Relaxed structures from a DFT study of the etch step *WO + *Cl → WOCl(g) (the W is an adatom, and takes Cl from the terrace) on W(110) with 3.5 Cl per nm² on its terrace

They can include metastable forms and reference structures, such as a clean host or a free molecule. Learned potentials proposed many of the starting structures, and made any amorphous part.

A slab (Cl4OW65), relaxed in r2SCAN+rVV10 with the first 32 atoms held:
70
Lattice="10.9511 0 0 -3.6504 10.3248 0 0 0 22.5" pbc="T T F"
W 0.913 1.291 6
W 3.65 1.291 6
W 6.388 1.291 6
W 9.126 1.291 6
W 0 3.872 6
W 2.738 3.872 6
W 5.475 3.872 6
W 8.213 3.872 6
W -0.913 6.453 6
W 1.825 6.453 6
W 4.563 6.453 6
W 7.301 6.453 6
W -1.825 9.034 6
W 0.913 9.034 6
W 3.65 9.034 6
W 6.388 9.034 6
W 0 0 8.235
W 2.738 0 8.235
W 5.476 0 8.235
W 8.213 0 8.235
W -0.913 2.581 8.235
W 1.825 2.581 8.235
W 4.563 2.581 8.235
W 7.301 2.581 8.235
W -1.825 5.162 8.235
W 0.913 5.162 8.235
W 3.65 5.162 8.235
W 6.388 5.162 8.235
W -2.738 7.744 8.235
W 0 7.744 8.235
W 2.738 7.744 8.235
W 5.475 7.744 8.235
W 0.895 1.278 10.422
W 4.569 6.473 10.422
W 3.649 1.28 10.489
W 6.375 1.3 10.505
W 9.112 1.297 10.485
W -0.005 3.869 10.479
W 2.749 3.864 10.461
W 5.485 3.877 10.489
W 8.218 3.883 10.48
W -0.896 6.441 10.469
W 1.826 6.458 10.479
W 7.308 6.454 10.49
W -1.823 9.027 10.49
W 0.903 9.026 10.48
W 3.64 9.046 10.485
W 6.381 9.039 10.475
W 2.694 0.028 12.626
W 8.209 0.003 12.648
W 10.939 0.024 12.647
W -0.884 2.565 12.621
W 6.347 5.194 12.626
W -2.703 7.719 12.619
W 2.762 7.722 12.621
W 5.449 7.747 12.647
W 1.795 2.566 12.658
W 7.309 2.606 12.721
W -1.793 5.152 12.676
W 0.922 5.156 12.709
W 3.654 5.196 12.659
W 0.02 7.717 12.676
W 1.805 10.309 12.721
W 4.525 2.608 12.792
Cl 7.023 0.842 14.622
W 2.826 3.809 14.598
Cl 7.593 4.402 14.607
Cl 6.972 8.621 14.562
Cl 0.206 9.442 14.607
O 4.321 2.753 14.793

A slab (Cl4OW65), relaxed in r2SCAN+rVV10 with the first 32 atoms held:
70
Lattice="10.9511 0 0 -3.6504 10.3248 0 0 0 22.5" pbc="T T F"
W 0.913 1.291 6
W 3.65 1.291 6
W 6.388 1.291 6
W 9.126 1.291 6
W 0 3.872 6
W 2.738 3.872 6
W 5.475 3.872 6
W 8.213 3.872 6
W -0.913 6.453 6
W 1.825 6.453 6
W 4.563 6.453 6
W 7.301 6.453 6
W -1.825 9.034 6
W 0.913 9.034 6
W 3.65 9.034 6
W 6.388 9.034 6
W 0 0 8.235
W 2.738 0 8.235
W 5.476 0 8.235
W 8.213 0 8.235
W -0.913 2.581 8.235
W 1.825 2.581 8.235
W 4.563 2.581 8.235
W 7.301 2.581 8.235
W -1.825 5.162 8.235
W 0.913 5.162 8.235
W 3.65 5.162 8.235
W 6.388 5.162 8.235
W -2.738 7.744 8.235
W 0 7.744 8.235
W 2.738 7.744 8.235
W 5.475 7.744 8.235
W 0.889 1.278 10.426
W 4.563 6.475 10.419
W 3.644 1.28 10.481
W 6.368 1.304 10.512
W 9.113 1.296 10.482
W -0.006 3.874 10.477
W 2.747 3.862 10.46
W 5.477 3.874 10.493
W 8.212 3.886 10.472
W -0.909 6.447 10.469
W 1.83 6.461 10.482
W 7.307 6.454 10.49
W -1.828 9.026 10.482
W 0.908 9.027 10.478
W 3.636 9.046 10.496
W 6.381 9.036 10.48
W 2.721 0.02 12.607
W 8.231 0.02 12.644
W -0.899 2.571 12.619
W 6.336 5.204 12.62
W -2.672 7.74 12.641
W 2.792 7.72 12.647
W 5.438 7.752 12.641
W 5.394 0.038 12.731
W 10.933 0.036 12.651
W 1.794 2.56 12.666
W 7.322 2.607 12.698
W -1.803 5.138 12.674
W 0.898 5.108 12.682
W 3.642 5.201 12.653
W -0.037 7.743 12.654
W 4.496 2.584 12.814
Cl 7.021 0.885 14.596
W 2.816 3.847 14.602
Cl 7.564 4.428 14.612
Cl 1.465 8.49 14.581
Cl 6.955 8.62 14.552
O 4.313 2.806 14.812

A slab (Cl4OW65), relaxed in r2SCAN+rVV10 with the first 32 atoms held:
70
Lattice="10.9511 0 0 -3.6504 10.3248 0 0 0 22.5" pbc="T T F"
W 0.913 1.291 6
W 3.65 1.291 6
W 6.388 1.291 6
W 9.126 1.291 6
W 0 3.872 6
W 2.738 3.872 6
W 5.475 3.872 6
W 8.213 3.872 6
W -0.913 6.453 6
W 1.825 6.453 6
W 4.563 6.453 6
W 7.301 6.453 6
W -1.825 9.034 6
W 0.913 9.034 6
W 3.65 9.034 6
W 6.388 9.034 6
W 0 0 8.235
W 2.738 0 8.235
W 5.476 0 8.235
W 8.213 0 8.235
W -0.913 2.581 8.235
W 1.825 2.581 8.235
W 4.563 2.581 8.235
W 7.301 2.581 8.235
W -1.825 5.162 8.235
W 0.913 5.162 8.235
W 3.65 5.162 8.235
W 6.388 5.162 8.235
W -2.738 7.744 8.235
W 0 7.744 8.235
W 2.738 7.744 8.235
W 5.475 7.744 8.235
W 0.894 1.276 10.424
W 4.57 6.476 10.424
W 3.645 1.281 10.481
W 6.369 1.304 10.507
W 9.111 1.3 10.494
W -0.005 3.869 10.484
W 2.722 3.883 10.462
W 5.482 3.88 10.48
W 8.208 3.882 10.479
W -0.903 6.446 10.474
W 1.825 6.459 10.484
W 7.307 6.458 10.478
W -1.828 9.027 10.478
W 0.901 9.036 10.479
W 3.636 9.045 10.495
W 6.388 9.035 10.483
W 2.735 0.044 12.622
W 10.926 0.043 12.642
W -0.876 2.532 12.63
W 6.346 5.15 12.622
W 2.796 7.726 12.631
W 5.427 7.753 12.642
W 4.576 10.316 12.633
W 5.413 0.056 12.737
W 1.801 2.559 12.656
W 4.481 2.639 12.715
W 7.227 2.621 12.736
W 3.663 5.193 12.656
W 9.076 5.181 12.654
W -2.67 7.696 12.655
W -0.034 7.784 12.654
W 0.884 5.182 12.809
Cl 6.973 8.621 14.538
Cl 7.006 0.854 14.596
Cl 8.939 3.544 14.582
W 2.621 3.956 14.583
Cl 1.463 8.46 14.582
O 1.116 5.017 14.78

A slab (Cl3W64), relaxed in r2SCAN+rVV10 with the first 32 atoms held:
67
Lattice="10.9511 0 0 -3.6504 10.3248 0 0 0 22.5" pbc="T T F"
W 0.913 1.291 6
W 3.65 1.291 6
W 6.388 1.291 6
W 9.126 1.291 6
W 0 3.872 6
W 2.738 3.872 6
W 5.475 3.872 6
W 8.213 3.872 6
W -0.913 6.453 6
W 1.825 6.453 6
W 4.563 6.453 6
W 7.301 6.453 6
W -1.825 9.034 6
W 0.913 9.034 6
W 3.65 9.034 6
W 6.388 9.034 6
W 0 0 8.235
W 2.738 0 8.235
W 5.476 0 8.235
W 8.213 0 8.235
W -0.913 2.581 8.235
W 1.825 2.581 8.235
W 4.563 2.581 8.235
W 7.301 2.581 8.235
W -1.825 5.162 8.235
W 0.913 5.162 8.235
W 3.65 5.162 8.235
W 6.388 5.162 8.235
W -2.738 7.744 8.235
W 0 7.744 8.235
W 2.738 7.744 8.235
W 5.475 7.744 8.235
W 0.907 1.3 10.462
W 3.65 1.286 10.48
W 6.381 1.29 10.489
W 9.119 1.3 10.5
W -0.005 3.877 10.486
W 2.736 3.869 10.469
W 5.481 3.869 10.485
W 8.215 3.88 10.484
W -0.917 6.466 10.464
W 1.823 6.453 10.48
W 4.553 6.454 10.461
W 7.299 6.461 10.487
W -1.836 9.04 10.486
W 0.898 9.03 10.459
W 3.647 9.032 10.485
W 6.387 9.037 10.487
W 2.757 0.02 12.624
W 1.815 2.589 12.636
W 4.513 2.635 12.641
W 0.921 5.178 12.623
W 3.645 5.175 12.642
W 6.327 5.174 12.62
W 2.739 7.745 12.626
W -0.005 7.756 12.625
W 4.562 10.307 12.639
W 5.438 0.005 12.662
W 10.924 0.034 12.677
W -0.847 2.532 12.66
W 7.25 2.627 12.736
W 9.095 5.189 12.662
W -2.685 7.689 12.664
W 5.429 7.755 12.679
Cl 6.902 0.81 14.576
Cl 8.877 3.52 14.567
Cl 6.986 8.615 14.56

A slab (Cl4OW65), relaxed in r2SCAN+rVV10 with the first 32 atoms held:
70
Lattice="10.9511 0 0 -3.6504 10.3248 0 0 0 22.5" pbc="T T F"
W 0.913 1.291 6
W 3.65 1.291 6
W 6.388 1.291 6
W 9.126 1.291 6
W 0 3.872 6
W 2.738 3.872 6
W 5.475 3.872 6
W 8.213 3.872 6
W -0.913 6.453 6
W 1.825 6.453 6
W 4.563 6.453 6
W 7.301 6.453 6
W -1.825 9.034 6
W 0.913 9.034 6
W 3.65 9.034 6
W 6.388 9.034 6
W 0 0 8.235
W 2.738 0 8.235
W 5.476 0 8.235
W 8.213 0 8.235
W -0.913 2.581 8.235
W 1.825 2.581 8.235
W 4.563 2.581 8.235
W 7.301 2.581 8.235
W -1.825 5.162 8.235
W 0.913 5.162 8.235
W 3.65 5.162 8.235
W 6.388 5.162 8.235
W -2.738 7.744 8.235
W 0 7.744 8.235
W 2.738 7.744 8.235
W 5.475 7.744 8.235
W 0.91 1.263 10.423
W 4.588 6.465 10.423
W 3.649 1.288 10.491
W 6.386 1.292 10.471
W 9.119 1.288 10.483
W 0.003 3.868 10.483
W 2.73 3.877 10.466
W 5.477 3.874 10.491
W 8.211 3.871 10.482
W -0.883 6.432 10.475
W 7.311 6.448 10.484
W 1.83 6.452 10.483
W -1.817 9.027 10.484
W 0.912 9.037 10.481
W 3.65 9.042 10.483
W 6.388 9.035 10.484
W 1.819 2.548 12.632
W -0.876 2.56 12.606
W 3.68 5.18 12.631
W -2.693 7.712 12.613
W 2.77 7.717 12.606
W 5.496 7.705 12.641
W -3.607 10.319 12.641
W 2.683 0.006 12.663
W 8.144 0.049 12.671
W 4.571 2.576 12.73
W 7.338 2.57 12.662
W -1.798 5.139 12.668
W 6.365 5.211 12.663
W 0.031 7.725 12.668
W 1.849 10.293 12.662
W 0.881 5.184 12.9
Cl 5.836 9.424 14.533
W 2.71 3.892 14.596
Cl 7.615 4.282 14.582
Cl 0.326 9.46 14.582
O 1.205 4.954 14.838
Cl 4.547 2.594 15.375

A slab (Cl4OW65), relaxed in r2SCAN+rVV10 with the first 32 atoms held:
70
Lattice="10.9511 0 0 -3.6504 10.3248 0 0 0 22.5" pbc="T T F"
W 0.913 1.291 6
W 3.65 1.291 6
W 6.388 1.291 6
W 9.126 1.291 6
W 0 3.872 6
W 2.738 3.872 6
W 5.475 3.872 6
W 8.213 3.872 6
W -0.913 6.453 6
W 1.825 6.453 6
W 4.563 6.453 6
W 7.301 6.453 6
W -1.825 9.034 6
W 0.913 9.034 6
W 3.65 9.034 6
W 6.388 9.034 6
W 0 0 8.235
W 2.738 0 8.235
W 5.476 0 8.235
W 8.213 0 8.235
W -0.913 2.581 8.235
W 1.825 2.581 8.235
W 4.563 2.581 8.235
W 7.301 2.581 8.235
W -1.825 5.162 8.235
W 0.913 5.162 8.235
W 3.65 5.162 8.235
W 6.388 5.162 8.235
W -2.738 7.744 8.235
W 0 7.744 8.235
W 2.738 7.744 8.235
W 5.475 7.744 8.235
W 0.909 1.269 10.416
W 4.584 6.468 10.423
W 3.65 1.293 10.494
W 6.377 1.298 10.476
W 9.119 1.29 10.488
W 0.003 3.869 10.492
W 2.731 3.879 10.465
W 5.476 3.872 10.482
W 8.214 3.867 10.482
W -0.893 6.437 10.484
W 1.831 6.458 10.476
W 7.309 6.451 10.479
W -1.817 9.028 10.483
W 0.911 9.04 10.481
W 3.652 9.042 10.482
W 6.39 9.037 10.483
W 0.036 0.003 12.636
W -0.867 2.542 12.628
W 1.817 2.546 12.625
W 3.673 5.179 12.635
W 6.373 5.195 12.624
W -2.702 7.683 12.628
W 2.757 7.721 12.607
W 5.479 7.713 12.646
W 2.674 0.013 12.658
W 8.143 0.011 12.65
W 7.293 2.608 12.663
W 9.101 5.172 12.671
W 0.035 7.73 12.671
W 1.857 10.297 12.66
W 4.599 2.605 12.75
W 0.91 5.212 12.878
Cl 5.857 9.429 14.534
Cl 8.859 3.44 14.589
W 2.674 3.879 14.596
Cl 0.309 9.476 14.583
O 1.159 4.944 14.816
Cl 4.524 2.621 15.397

A slab (Cl4OW65), relaxed in r2SCAN+rVV10 with the first 32 atoms held:
70
Lattice="10.9511 0 0 -3.6504 10.3248 0 0 0 22.5" pbc="T T F"
W 0.913 1.291 6
W 3.65 1.291 6
W 6.388 1.291 6
W 9.126 1.291 6
W 0 3.872 6
W 2.738 3.872 6
W 5.475 3.872 6
W 8.213 3.872 6
W -0.913 6.453 6
W 1.825 6.453 6
W 4.563 6.453 6
W 7.301 6.453 6
W -1.825 9.034 6
W 0.913 9.034 6
W 3.65 9.034 6
W 6.388 9.034 6
W 0 0 8.235
W 2.738 0 8.235
W 5.476 0 8.235
W 8.213 0 8.235
W -0.913 2.581 8.235
W 1.825 2.581 8.235
W 4.563 2.581 8.235
W 7.301 2.581 8.235
W -1.825 5.162 8.235
W 0.913 5.162 8.235
W 3.65 5.162 8.235
W 6.388 5.162 8.235
W -2.738 7.744 8.235
W 0 7.744 8.235
W 2.738 7.744 8.235
W 5.475 7.744 8.235
W 0.894 1.263 10.444
W 4.576 6.48 10.439
W 3.654 1.293 10.474
W 6.364 1.298 10.493
W 9.126 1.296 10.473
W 0 3.868 10.49
W 2.747 3.863 10.467
W 5.474 3.873 10.474
W 8.217 3.867 10.49
W 1.834 6.44 10.471
W 7.315 6.44 10.468
W -0.905 6.453 10.477
W -1.823 9.031 10.481
W 0.92 9.034 10.481
W 3.646 9.041 10.48
W 6.394 9.036 10.481
W 1.806 2.577 12.619
W 3.673 5.197 12.631
W 6.366 5.195 12.616
W 0.036 7.702 12.61
W 5.504 7.712 12.598
W -0.877 10.284 12.634
W 5.413 0.023 12.664
W 10.884 0.031 12.651
W -0.873 2.54 12.658
W 7.28 2.615 12.651
W -1.826 5.195 12.675
W 0.93 5.168 12.741
W -2.716 7.703 12.678
W 2.746 7.75 12.659
W 4.599 10.292 12.654
W 4.616 2.574 12.877
Cl 8.792 3.482 14.561
W 2.795 3.834 14.6
Cl -2.398 9.459 14.553
Cl 3.065 9.454 14.577
O 4.296 2.779 14.835
Cl 0.981 5.13 15.412
